Relaxed crystal structures

Bi2Mg4O9 (P1), no spin, relaxed in r2SCAN:
{"group": "P1", "cell": {"a": 10.584, "b": 5.294, "c": 14.267, "alpha": 90.01, "beta": 89.96, "gamma": 120.02}, "sites": [["Bi", "1a", 0, 0, 0.1406], ["Bi", "1a", 0.5126, 0.0049, 0.1402], ["Bi", "1a", 0.0156, 0.0093, 0.3616], ["Bi", "1a", 0.4982, -0.0039, 0.3604], ["Bi", "1a", 0.0078, 0.0013, 0.6366], ["Bi", "1a", 0.5052, 0.0038, 0.6388], ["Bi", "1a", 0.0054, 0.0031, 0.8559], ["Bi", "1a", 0.5071, 0.0022, 0.8574], ["Mg", "1a", 0.1735, 0.6718, 0.0051], ["Mg", "1a", 0.6722, 0.6666, 0.0138], ["Mg", "1a", 0.1719, 0.67, 0.2066], ["Mg", "1a", 0.6763, 0.6715, 0.3148], ["Mg", "1a", 0.1713, 0.6672, 0.5059], ["Mg", "1a", 0.6751, 0.6716, 0.5156], ["Mg", "1a", 0.1729, 0.6693, 0.807], ["Mg", "1a", 0.6729, 0.6687, 0.8106], ["Mg", "1a", 0.3459, 0.3417, 0.189], ["Mg", "1a", 0.8351, 0.332, 0.1916], ["Mg", "1a", 0.3441, 0.3407, 0.4872], ["Mg", "1a", 0.8359, 0.332, 0.4819], ["Mg", "1a", 0.3399, 0.3373, 0.6883], ["Mg", "1a", 0.8398, 0.3347, 0.6863], ["Mg", "1a", 0.3386, 0.3401, 0.9834], ["Mg", "1a", 0.8399, 0.3315, 0.9818], ["O", "1a", 0.1566, 0.0138, 0.245], ["O", "1a", 0.6531, -0.0023, 0.249], ["O", "1a", 0.0025, 0.2942, 0.2462], ["O", "1a", 0.5087, 0.2984, 0.2482], ["O", "1a", 0.3601, 0.7065, 0.2452], ["O", "1a", 0.8601, 0.7071, 0.249], ["O", "1a", 0.3589, 0.0048, 0.7507], ["O", "1a", 0.8577, 0.001, 0.7495], ["O", "1a", 0.0062, 0.7062, 0.7497], ["O", "1a", 0.5064, 0.7068, 0.7505], ["O", "1a", 0.1541, 0.2987, 0.7495], ["O", "1a", 0.6548, 0.2983, 0.7506], ["O", "1a", 0.0205, 0.3731, 0.9147], ["O", "1a", 0.5194, 0.3653, 0.9188], ["O", "1a", 0.3214, 0.6627, 0.9151], ["O", "1a", 0.8245, 0.6641, 0.9181], ["O", "1a", 0.1755, 0.9805, 0.9177], ["O", "1a", 0.6757, 0.9698, 0.9161], ["O", "1a", 0.1952, 0.0274, 0.5875], ["O", "1a", 0.6906, 0.0321, 0.5833], ["O", "1a", 0.335, 0.6312, 0.5851], ["O", "1a", 0.8321, 0.6279, 0.5864], ["O", "1a", 0.4957, 0.3552, 0.5875], ["O", "1a", 0.9903, 0.3414, 0.5834], ["O", "1a", 0.4907, 0.6283, 0.0818], ["O", "1a", 1.0062, 0.6361, 0.0918], ["O", "1a", 0.1884, 0.3669, 0.09], ["O", "1a", 0.6961, 0.3486, 0.083], ["O", "1a", 0.3264, 0.0104, 0.0913], ["O", "1a", 0.8325, 0.0295, 0.0814], ["O", "1a", 0.3309, 0.9908, 0.426], ["O", "1a", 0.8246, 0.975, 0.4141], ["O", "1a", 0.1798, 0.3571, 0.4241], ["O", "1a", 0.6731, 0.3677, 0.415], ["O", "1a", 0.0115, 0.6663, 0.4249], ["O", "1a", 0.5221, 0.6643, 0.415]]}

Bi4Mg8ZnO18 (P3), no spin, relaxed in r2SCAN:
{"group": "P3", "cell": {"a": 5.318, "c": 14.561}, "sites": [["Bi", "1a", 0, 0, 0.138], ["Bi", "1a", 0, 0, 0.3698], ["Bi", "1a", 0, 0, 0.6542], ["Bi", "1a", 0, 0, 0.8686], ["Zn", "1b", "1/3", "2/3", 0.1855], ["Mg", "1b", "1/3", "2/3", 1.0135], ["Mg", "1b", "1/3", "2/3", 0.3571], ["Mg", "1b", "1/3", "2/3", 0.541], ["Mg", "1b", "1/3", "2/3", 0.8213], ["Mg", "1c", "2/3", "1/3", 0.2056], ["Mg", "1c", "2/3", "1/3", 0.501], ["Mg", "1c", "2/3", "1/3", 0.7034], ["Mg", "1c", "2/3", "1/3", 1.0048], ["O", "3d", 0.3033, -0.0214, 0.2712], ["O", "3d", 0.7034, -0.0018, 0.7633], ["O", "3d", 0.0243, 0.3611, 0.9282], ["O", "3d", 0.374, 0.0306, 0.6033], ["O", "3d", 0.9923, 0.583, 0.1018], ["O", "3d", 0.6441, 0.9714, 0.4402]]}

Bi8Mg16ZnO36 (P1), no spin, relaxed in r2SCAN:
{"group": "P1", "cell": {"a": 10.638, "b": 5.298, "c": 14.43, "alpha": 90.03, "beta": 90.13, "gamma": 119.95}, "sites": [["Bi", "1a", 0, 0, 0.1406], ["Bi", "1a", 0.5191, 0.022, 0.1252], ["Bi", "1a", 0.0024, -0.0025, 0.3614], ["Bi", "1a", 0.5037, 0.0107, 0.3541], ["Bi", "1a", 0.0032, 0.0038, 0.6394], ["Bi", "1a", 0.507, 0.0088, 0.64], ["Bi", "1a", 0.0051, 0.0125, 0.8548], ["Bi", "1a", 0.5063, 0.0005, 0.8569], ["Zn", "1a", 0.1852, 0.6896, 0.1695], ["Mg", "1a", 0.1716, 0.6835, 0.9953], ["Mg", "1a", 0.6736, 0.6686, 0.0176], ["Mg", "1a", 0.173, 0.6638, 0.3413], ["Mg", "1a", 0.6672, 0.6734, 0.3161], ["Mg", "1a", 0.1725, 0.6732, 0.5277], ["Mg", "1a", 0.6697, 0.6706, 0.5159], ["Mg", "1a", 0.1723, 0.6785, 0.8037], ["Mg", "1a", 0.6729, 0.6698, 0.8137], ["Mg", "1a", 0.349, 0.35, 0.1887], ["Mg", "1a", 0.8333, 0.3343, 0.1904], ["Mg", "1a", 0.3407, 0.3404, 0.4856], ["Mg", "1a", 0.8339, 0.3358, 0.4845], ["Mg", "1a", 0.3389, 0.3403, 0.6884], ["Mg", "1a", 0.8373, 0.3381, 0.6873], ["Mg", "1a", 0.3404, 0.3378, 0.9863], ["Mg", "1a", 0.8405, 0.344, 0.9828], ["O", "1a", 0.1525, -0.0085, 0.2509], ["O", "1a", 0.6528, 0.0031, 0.2529], ["O", "1a", 0.0131, 0.3194, 0.25], ["O", "1a", 0.5032, 0.3081, 0.2569], ["O", "1a", 0.3339, 0.6848, 0.2568], ["O", "1a", 0.8584, 0.7163, 0.2515], ["O", "1a", 0.3592, 0.007, 0.7485], ["O", "1a", 0.8556, 0.0043, 0.749], ["O", "1a", 0.0042, 0.7114, 0.7472], ["O", "1a", 0.5073, 0.709, 0.7505], ["O", "1a", 0.1517, 0.305, 0.7476], ["O", "1a", 0.6542, 0.3012, 0.7498], ["O", "1a", 0.0177, 0.3823, 0.9109], ["O", "1a", 0.5216, 0.3641, 0.9173], ["O", "1a", 0.3207, 0.662, 0.9132], ["O", "1a", 0.8261, 0.6758, 0.9151], ["O", "1a", 0.1772, 0.9896, 0.9092], ["O", "1a", 0.6744, 0.9729, 0.9178], ["O", "1a", 0.1906, 0.0362, 0.5877], ["O", "1a", 0.6906, 0.035, 0.5848], ["O", "1a", 0.3352, 0.633, 0.5879], ["O", "1a", 0.8329, 0.6349, 0.5837], ["O", "1a", 0.491, 0.3497, 0.5856], ["O", "1a", 0.9878, 0.3464, 0.5862], ["O", "1a", 0.4905, 0.5952, 0.083], ["O", "1a", 1.0065, 0.6434, 0.0881], ["O", "1a", 0.1813, 0.368, 0.0865], ["O", "1a", 0.7217, 0.3928, 0.0829], ["O", "1a", 0.3014, 0.0118, 0.0839], ["O", "1a", 0.8362, 0.0429, 0.0844], ["O", "1a", 0.3225, 0.9722, 0.425], ["O", "1a", 0.821, 0.9778, 0.4172], ["O", "1a", 0.1676, 0.3571, 0.4263], ["O", "1a", 0.6732, 0.3758, 0.4178], ["O", "1a", 0.0184, 0.6643, 0.4229], ["O", "1a", 0.5181, 0.6756, 0.4184]]}
